Relaxed structures: amorphous Ge28Se50Te22

A learned potential made each cell by melting and quenching, and DFT then relaxed it at 0 K.

A cell of the glass, with its volume free (Ge28Se50Te22), relaxed in r2SCAN+rVV10:
100
Lattice="14.7474 0 0 0 14.7474 0 0 0 14.7474" pbc="T T T"
Se 12.919 9.244 0.087
Se 5.272 6.939 0.201
Se 9.181 7.878 0.482
Se 1.407 7.939 0.579
Ge 10.666 9.76 0.615
Se 1.932 4.686 0.822
Te 8.794 2.641 0.997
Ge 3.009 11.965 0.964
Se 2.464 0.563 1.497
Te 6.903 10.083 1.619
Ge 3.992 5.642 1.668
Se 11.012 13.691 1.721
Ge 13.389 13.994 1.756
Te 7.011 14.497 1.907
Se 5.129 3.597 2.015
Ge 2.835 2.838 2.07
Te 5.463 12.258 2.489
Se 13.705 1.438 2.575
Ge 11.696 6.559 2.793
Ge 2.024 8.517 2.802
Se 9.663 5.074 2.864
Se 10.634 9.934 3.004
Se 13.302 4.571 3.075
Se 2.835 10.68 3.11
Se 13.96 12.183 3.204
Ge 11.581 12.086 3.364
Ge 1.052 5.357 3.575
Se 3.64 6.953 3.687
Te 14.408 8.601 4.006
Te 11.683 1.441 4.186
Se 1.998 3.147 4.238
Te 7.313 0.645 4.476
Se 5.038 1.736 4.888
Ge 9.323 5.676 5.094
Ge 13.078 4.829 5.441
Te 7.951 7.74 5.435
Se 10.798 12.826 5.498
Se 11.545 6.682 5.604
Te 0.791 14.683 5.58
Se 8.839 3.707 6.326
Se 0.542 5.438 6.321
Ge 0.443 7.866 6.375
Se 7.332 11.94 6.37
Se 3.76 12.843 6.41
Te 12.737 2.462 6.484
Ge 4.242 0.419 6.719
Te 11.091 10.654 6.819
Te 5.587 6.134 6.884
Se 2.443 8.965 6.852
Se 2.111 1.44 7.242
Te 14.679 12.863 7.401
Ge 8.721 10.798 7.885
Ge 5.636 12.666 7.87
Ge 7.582 4.892 7.973
Te 3.552 4.469 8.081
Se 13.635 8.367 8.112
Se 5.971 0.226 8.358
Te 12.438 14.06 8.458
Se 7.463 8.911 8.601
Se 9.248 6.279 9.091
Se 2.682 8.216 9.199
Se 6.912 3.357 9.652
Ge 0.497 8.895 9.814
Se 4.971 11.491 9.84
Se 9.949 2.254 9.874
Se 0.915 4.07 9.86
Se 8.893 11.908 10.033
Te 2.305 0.102 10.138
Ge 4.868 4.431 10.265
Ge 10.302 4.581 10.317
Se 13.614 0.55 10.421
Ge 7.042 10.425 10.392
Se 0.509 11.172 10.527
Se 12.69 4.529 10.619
Te 12.752 11.278 10.937
Ge 12.073 2.238 10.975
Ge 1.978 2.515 11.15
Se 5.415 6.582 11.165
Se 10.824 8.138 11.636
Se 14.568 7.658 11.769
Te 2.968 6.966 11.881
Se 4.106 3.129 12.079
Te 8.166 14.715 12.104
Se 7.073 9.204 12.425
Ge 12.825 9.159 12.439
Se 9.035 4.926 12.602
Te 3.116 14.028 12.648
Se 0.543 2.394 13.091
Se 11.623 1.744 13.285
Te 6.302 13.056 13.292
Te 7.253 2.12 13.511
Ge 10.366 6.771 13.475
Se 3.764 10.575 13.8
Se 9.936 11.466 13.908
Ge 7.604 10.941 13.995
Ge 1.34 0.426 14.109
Ge 10.536 3.65 14.107
Ge 3.466 8.275 14.129
Se 14.304 13.592 14.364
Se 12.064 5.491 14.578

A cell of the glass, with its volume free (Ge28Se50Te22), relaxed in r2SCAN+rVV10:
100
Lattice="14.7865 0 0 0 14.7865 0 0 0 14.7865" pbc="T T T"
Se 7.669 7.273 0.032
Se 14.252 0.853 0.25
Ge 1.324 12.345 0.216
Ge 9.201 13.433 0.473
Se 3.324 1.684 0.57
Se 8.894 11.102 0.873
Se 4.091 5.022 1.247
Te 1.876 6.257 1.209
Se 13.328 4.67 1.255
Se 7.453 0 1.445
Ge 11.497 3.186 1.51
Te 5.608 13.001 1.595
Se 11.218 13.96 1.657
Ge 8.81 6.176 1.841
Se 4.864 8.831 1.937
Ge 3.634 14.642 2.05
Se 9.33 3.882 2.24
Se 1.641 13.36 2.34
Te 10.766 7.811 2.377
Ge 5.029 6.659 2.729
Se 8.883 11.332 3.222
Se 12.455 1.812 3.253
Ge 13.834 3.729 3.407
Ge 11.007 12.355 3.408
Te 5.484 2.766 3.496
Se 7.158 5.961 3.587
Se 12.862 10.843 3.639
Ge 1.701 5.824 3.796
Se 1.345 3.462 3.911
Se 3.826 0.927 4.173
Te 6.336 9.665 4.215
Te 1.81 9.763 4.305
Se 3.777 6.398 4.787
Te 14.635 7.249 5.019
Se 7.298 14.201 5.216
Ge 7.053 1.807 5.349
Te 12.856 5.075 5.381
Ge 4.146 10.277 5.41
Se 10.953 13.261 5.616
Se 9.34 2.408 5.66
Se 3.655 12.64 5.65
Ge 12.753 11.738 5.864
Te 10.101 6.751 5.951
Ge 1.515 11.721 6.048
Se 14.579 13.308 5.986
Te 8.025 10.446 6.495
Ge 9.648 4.376 7.003
Se 5.747 1.885 7.352
Te 12.306 9.621 7.363
Te 8.08 7.916 7.528
Se 4.538 9.068 7.465
Ge 6.752 14.532 7.496
Te 11.825 3.758 8.296
Se 1.172 11.192 8.359
Se 5.363 12.865 8.478
Se 8.114 4.547 8.809
Se 1.341 7.524 8.88
Ge 2.797 9.608 8.929
Se 0.695 3.914 9.048
Te 8.766 14.444 9.115
Se 10.879 10.475 9.389
Te 2.888 14.512 9.508
Se 5.723 7.612 10.093
Se 0.358 0.175 10.246
Se 12.497 6.957 10.202
Se 4.035 4.43 10.282
Ge 1.945 5.524 10.257
Ge 6.986 12.953 10.26
Te 9.92 3.481 10.359
Te 7.898 10.559 10.59
Ge 14.587 7.828 10.82
Ge 0.271 2.412 10.867
Se 8.993 7.451 10.868
Te 4.75 1.053 11.045
Ge 11.05 8.678 11.031
Se 3.291 10.428 11.069
Se 14.378 10.07 11.48
Ge 5.387 5.851 11.648
Se 12.937 3.003 11.793
Ge 4.904 8.906 11.898
Se 7.263 4.495 12.293
Se 0.88 6.256 12.255
Se 11.957 13.911 12.286
Te 5.818 13.732 12.448
Se 1.848 2.833 12.577
Te 9.438 14.054 12.7
Ge 8.78 6.304 12.947
Te 6.754 10.286 13.073
Se 2.161 13.543 13.148
Ge 12.622 1.178 13.316
Se 10.969 9.648 13.251
Se 4.312 7.109 13.355
Se 10.967 5.652 13.627
Ge 1.576 0.925 13.948
Ge 14.666 9.804 13.855
Se 10.67 2.005 14.415
Ge 11.485 7.773 14.644
Se 13.897 7.729 14.724
Te 2.306 9.944 14.771
Se 13.786 11.799 14.769

A cell of the glass, with its volume free (Ge28Se50Te22), relaxed in r2SCAN+rVV10:
100
Lattice="14.7896 0 0 0 14.7896 0 0 0 14.7896" pbc="T T T"
Ge 1.062 1.129 0.086
Ge 9.868 1.048 0.378
Se 6.358 1.111 0.417
Se 11.256 12.053 0.573
Se 12.193 1.007 0.664
Se 4.058 9.426 0.653
Se 0.885 3.384 0.818
Se 7.459 11.369 0.813
Se 7.345 6.22 0.895
Ge 9.604 10.363 0.882
Ge 4.281 0.265 1.1
Te 0.555 8.961 1.335
Ge 9.383 7.315 1.38
Se 1.143 6.502 1.518
Se 0.454 14.278 1.715
Ge 8.556 4.367 1.784
Se 4.107 12.785 1.813
Te 12.739 8.943 2.186
Se 10.531 5.545 2.427
Se 9.361 0.106 2.493
Ge 7.239 1.11 2.618
Se 3.603 2.041 2.56
Se 9.463 9.141 2.932
Se 4.701 6.627 3.06
Ge 0.514 3.144 3.164
Se 7.406 3.299 3.563
Se 13.14 3.834 3.638
Ge 2.399 6.418 3.563
Ge 0.566 0.765 3.755
Te 4.739 10.379 4.14
Te 0.371 11.501 4.123
Se 6.149 14.434 4.14
Se 2.138 4.232 4.518
Ge 12.921 10.261 4.484
Ge 4.2 0.99 4.595
Te 11.134 12.191 4.648
Ge 14.126 7.126 4.68
Se 13.392 0.018 4.907
Te 5.569 7.904 5.122
Se 1.616 7.949 5.15
Se 2.209 14.721 5.292
Se 8.912 11.171 5.402
Ge 13.724 4.833 5.788
Se 5.342 2.12 6.334
Se 12.866 8.66 6.337
Te 3.905 11.694 6.339
Se 11.45 5.038 6.547
Te 10.696 2.595 6.584
Ge 13.051 1.449 6.829
Te 1.059 11.594 6.864
Se 14.75 3.047 7.088
Te 7.741 5.665 7.082
Se 8.948 14.584 7.324
Ge 8.964 12.202 7.536
Se 3.601 2.941 7.73
Te 5.86 9.376 8.027
Ge 14.102 9.664 8.401
Te 8.356 7.963 8.471
Te 0.952 7.529 8.602
Se 11.012 11.566 8.573
Te 7.614 3.54 8.806
Te 3.097 14.593 8.849
Te 13.545 0.067 9.028
Te 6.917 11.671 9.095
Ge 5.111 3.828 9.429
Se 4.67 6.143 9.64
Ge 10.864 6.787 9.586
Te 2.827 11.927 9.706
Ge 11.426 13.572 9.811
Te 9.093 0.038 9.869
Se 12.848 5.066 9.866
Te 5.381 0.416 10.309
Se 12.117 8.853 10.416
Ge 14.667 6.476 10.678
Se 4.67 2.585 11.418
Se 1.359 4.796 11.485
Ge 3.245 6.223 11.535
Se 9.792 6.004 11.688
Se 2.81 8.559 11.703
Te 1.17 12.933 11.691
Se 11.205 2.277 11.784
Ge 11.629 4.615 11.93
Se 12.298 12.914 11.943
Se 9.008 11.167 12.026
Te 13.544 8.092 12.373
Se 6.691 8.643 12.68
Se 14.736 1.21 12.774
Se 5.182 12.273 12.776
Ge 7.041 10.886 13.344
Ge 10.345 12.686 13.256
Se 8.958 14.588 13.322
Ge 4.47 8.274 13.407
Ge 12.777 2.279 13.549
Se 4.374 5.899 13.609
Se 1.468 11.358 13.622
Se 3.121 0.525 13.864
Se 12.978 4.643 13.869
Se 10.082 8.522 14.237
Ge 3.695 11.632 14.536
Se 8.948 3.156 14.571

A cell of the glass, with its volume free (Ge28Se50Te22), relaxed in r2SCAN+rVV10:
100
Lattice="14.7323 0 0 0 14.7323 0 0 0 14.7323" pbc="T T T"
Te 6.451 9.688 0.143
Ge 12.439 0.801 0.227
Ge 0.671 9.048 0.402
Se 12.138 13.239 0.729
Se 6.757 1.945 0.839
Te 3.256 14.679 0.859
Ge 9.843 12.715 1.142
Se 10.175 10.356 1.229
Se 14.424 1.686 1.256
Se 10.874 2.244 1.301
Te 2.517 6.22 1.585
Ge 5.054 3.409 1.847
Te 6.261 5.794 2.12
Se 13.174 5.394 2.245
Ge 3.14 9.007 2.217
Te 5.08 13.107 2.176
Ge 12.833 3.03 2.469
Se 0.731 9.357 2.712
Te 6.388 9.761 2.888
Ge 8.878 10.62 3.204
Te 3.165 1.976 3.374
Se 9.093 13.009 3.39
Se 9.858 4.997 3.487
Te 0.661 5.313 3.5
Ge 7.587 4.689 4.047
Te 13.554 12.024 4.217
Te 0.658 0.585 4.264
Se 6.936 2.404 4.355
Se 12.961 2.642 4.835
Se 10.039 9.213 4.779
Se 3.237 7.493 5.037
Se 3.307 3.772 5.342
Ge 11.239 4.322 5.344
Se 2.608 11.461 5.42
Se 12.16 6.509 5.847
Se 14.328 8.823 5.785
Se 12.245 13.59 5.79
Ge 5.556 3.471 5.982
Ge 0.355 11.055 6.066
Se 6.897 5.467 6.196
Se 7.311 11.494 6.188
Te 5.238 8.493 6.262
Ge 1.468 7.673 6.644
Se 0.982 0.704 6.805
Ge 9.168 10.095 6.758
Ge 3.638 10.308 7.221
Se 0.588 5.374 7.33
Se 10.075 3.881 7.39
Ge 13.953 13.97 7.409
Se 9.159 14.622 7.469
Ge 7.429 13.121 7.943
Se 5.973 2.231 7.961
Ge 12.975 5.992 7.976
Se 10.859 11.081 8.129
Te 4.928 13.895 8.117
Se 14.675 11.863 8.252
Se 8.268 8.592 8.414
Se 2.181 8.885 8.522
Se 4.176 5.774 8.597
Se 12.059 3.892 8.666
Se 4.368 11.59 9.069
Se 12.836 0.502 9.159
Se 13.04 8.038 9.157
Ge 2.013 5.113 9.297
Ge 4.69 3.596 9.476
Ge 9.263 10.316 9.725
Ge 10.119 13.999 9.739
Se 2.424 2.849 9.845
Te 8.953 1.624 10.17
Se 7.827 12.213 10.15
Se 9.641 5.869 10.946
Ge 14.333 7.744 11.13
Ge 13.559 14.283 11.239
Se 1.323 6.099 11.318
Se 12.439 12.171 11.397
Te 6.365 3.776 11.481
Te 6.24 8.044 11.467
Se 0.871 9.747 11.452
Te 1.395 14.068 11.591
Te 5.466 0.481 11.899
Se 10 9.683 11.861
Ge 8.699 7.672 12.187
Se 12.349 1.149 12.567
Te 12.96 4.374 12.621
Te 4.735 12.611 12.608
Ge 10.349 4.437 12.716
Ge 14.166 11.177 12.671
Te 9.078 2.175 12.871
Te 5.155 5.817 12.884
Te 12.756 7.12 13.118
Se 0.739 12.862 13.719
Ge 4.895 1.517 14.211
Se 8.346 13.405 14.159
Se 3.704 3.568 14.425
Se 9.248 7.46 14.513
Se 2.851 9.686 14.543
Se 13.278 10.032 14.514
Se 0.513 6.689 14.614
Se 9.232 5.141 14.701
Ge 6.239 12.285 14.702

A cell of the glass, with its volume free (Ge28Se50Te22), relaxed in r2SCAN+rVV10:
100
Lattice="14.7314 0 0 0 14.7314 0 0 0 14.7314" pbc="T T T"
Se 6.943 0.653 0.08
Se 13.937 0.756 0.112
Te 12.883 4.101 0.076
Te 14.518 9.318 0.294
Se 6.946 11.844 0.291
Ge 11.726 0.01 0.612
Te 1.193 11.764 0.59
Te 7.804 4.225 0.706
Se 8.227 8.187 0.742
Se 10.244 1.736 1.311
Se 4.304 3.005 1.294
Se 1.571 5.672 1.3
Ge 3.899 5.299 1.675
Te 11.933 12.805 2.27
Ge 6.127 11.149 2.423
Te 12.87 9.609 2.579
Se 1.757 0.806 2.87
Se 5.733 8.842 2.889
Se 3.934 11.958 2.974
Te 13.061 6.909 3.225
Ge 3.944 1.732 3.299
Se 5.646 0.123 3.361
Te 1.02 4.584 3.532
Se 1.735 8.718 3.549
Se 12.904 2.034 3.713
Se 4.553 5.99 3.899
Te 10.366 6.638 3.895
Ge 3.807 9.791 3.933
Te 9.204 10.152 3.873
Se 7.662 12.167 3.95
Ge 12.421 14.493 4.192
Ge 2.318 6.622 4.563
Se 10.165 14.464 4.929
Ge 1.313 0.227 5.132
Se 9.595 3.309 5.339
Se 4.197 2.572 5.471
Se 14.119 13.566 5.534
Ge 5.114 0.216 5.853
Te 8.007 8.761 5.92
Ge 13.409 2.553 6.013
Ge 10.856 5.191 6.054
Se 2.922 13.65 6.121
Se 13.219 4.904 6.221
Se 1.001 2.34 6.335
Se 4.282 9.892 6.277
Ge 10.145 1.378 6.619
Se 11.959 8.741 6.671
Se 1.884 6.777 6.895
Se 10.363 11.936 6.923
Se 0.534 10.555 7.147
Ge 2.39 9.079 7.405
Te 6.68 4.304 7.534
Ge 9.882 9.673 7.46
Se 12.185 1.493 7.772
Se 8.363 0.652 8.026
Se 10.209 6.129 8.168
Se 6.787 11.855 8.198
Ge 13.539 9.416 8.335
Ge 8.835 13.054 8.349
Te 5.497 6.532 8.553
Te 2.971 3.569 9.006
Te 8.953 4.129 9.086
Se 14.314 7.451 9.364
Se 4.366 14.717 9.418
Se 3.224 8.892 9.65
Se 9.344 9.168 9.724
Se 12.861 11.084 9.943
Ge 5.524 12.722 10.009
Se 0.641 0.582 10.324
Se 9.932 13.146 10.443
Te 13.559 4.015 10.633
Ge 1.151 2.856 10.692
Te 4.11 5.453 10.684
Ge 3.769 11.001 10.656
Ge 10.558 10.882 10.769
Se 1.704 12.129 10.765
Ge 2.655 14.297 10.999
Ge 13.673 7.761 11.646
Se 5.648 2.718 11.78
Se 6.896 13.357 11.814
Te 11.386 6.565 11.941
Se 7.59 5.998 12.117
Se 6.42 9.205 12.139
Se 9.419 2.449 12.183
Se 13.727 10.036 12.517
Ge 5.738 0.512 12.734
Se 0.747 6.815 12.848
Ge 7.54 3.732 12.868
Ge 14.61 4.587 12.935
Se 1.826 3.241 12.961
Te 4.187 10.07 13.033
Se 3.455 14.661 13.239
Te 10.434 10.19 13.299
Te 14.718 13.467 13.505
Se 10.534 13.888 13.501
Ge 7.863 9.971 13.906
Ge 9.16 1.014 14.034
Ge 7.034 6.433 14.407
Se 4.65 6.642 14.569
Te 11.807 6.629 14.682

A cell of the glass, with its volume free (Ge28Se50Te22), relaxed in r2SCAN+rVV10:
100
Lattice="14.8863 0 0 0 14.8863 0 0 0 14.8863" pbc="T T T"
Se 10.715 11.221 0.051
Se 2.247 4.977 0.362
Se 7.362 12.993 0.433
Se 14.356 13.201 0.43
Ge 5.681 6.515 0.495
Se 10.862 14.842 0.451
Ge 4.42 1.95 0.616
Te 10.878 3.597 0.947
Se 6.756 1.609 1.113
Se 4.451 10.992 1.197
Ge 9.577 13.002 1.195
Se 13.874 6.185 2.013
Se 14.748 2.256 2.116
Ge 6.437 11.77 2.235
Ge 1.726 3.758 2.325
Ge 13.064 3.933 2.32
Se 4.637 7.348 2.503
Te 11.997 9.835 2.608
Se 3.842 2.799 2.748
Se 7.678 9.782 2.729
Te 9.818 7.103 2.843
Te 7.975 5.028 2.98
Te 2.797 13.437 3.08
Se 9.79 12.989 3.565
Te 0.837 9.698 3.673
Ge 9.742 10.613 3.747
Se 11.806 4.324 4.322
Te 1.207 5.385 4.258
Te 5.916 6.137 4.373
Te 5.812 13.103 4.426
Se 1.895 0.334 4.683
Ge 2.471 11.445 4.811
Te 13.208 8.806 4.907
Se 4.286 9.92 5.153
Te 10.563 7.306 5.504
Se 10.598 0.897 5.635
Te 2.333 8.384 5.94
Te 2.958 4.134 6.083
Te 9.177 9.745 6.146
Se 14.359 2.168 6.276
Ge 13.015 4.093 6.333
Se 13.605 13.412 6.328
Te 7.875 12.662 6.36
Se 7.642 3.476 6.46
Ge 12.643 0.616 6.838
Ge 2.66 14.446 6.79
Se 2.021 12.17 7.034
Ge 9.673 2.429 7.169
Te 14.225 6.244 7.22
Se 4.972 14.849 7.34
Se 11.302 3.972 8.001
Ge 1.624 5.192 8.021
Te 6.027 11.872 8.265
Se 11.591 11.316 8.361
Se 1.744 0.896 8.524
Te 3.21 7.27 8.651
Ge 13.168 13.053 8.659
Ge 7.163 3.068 8.775
Te 6.742 9.253 8.823
Se 8.705 1.259 9.041
Se 12.332 0.358 9.185
Ge 4.01 0.941 9.308
Se 4.876 3.196 9.438
Se 10.443 8.028 9.832
Se 0.256 12.435 9.848
Te 1.415 8.986 9.909
Se 8.088 4.928 9.976
Te 1.429 3.757 10.242
Ge 10.937 10.3 10.419
Se 13.608 6.083 10.742
Ge 7.344 9.862 11.275
Se 4.165 14.709 11.338
Se 9.119 11.45 11.436
Se 11.262 3.339 11.646
Ge 0.649 7.157 11.624
Ge 12.028 7.617 11.582
Se 2.442 5.579 11.7
Ge 8.924 3.645 11.798
Ge 14.607 13.513 11.904
Se 12.695 9.861 11.985
Se 0.248 0.863 12.109
Se 12.205 13.336 12.066
Se 7.827 1.573 12.161
Se 7.605 7.763 12.316
Se 5.569 11.096 12.311
Ge 2.66 1.443 12.573
Se 14.159 3.997 13.639
Ge 11.856 4.512 13.61
Se 0.6 12.074 13.605
Se 4.726 3.531 13.71
Se 11.189 6.793 13.661
Se 0.202 7.987 13.812
Se 8.353 4.728 13.857
Ge 6.953 2.809 13.986
Se 3.964 7.9 14.11
Ge 5.403 9.724 14.259
Ge 12.158 13.08 14.412
Te 7.81 8.703 14.731
Se 3.016 0.243 14.762
Ge 0.102 5.834 14.834
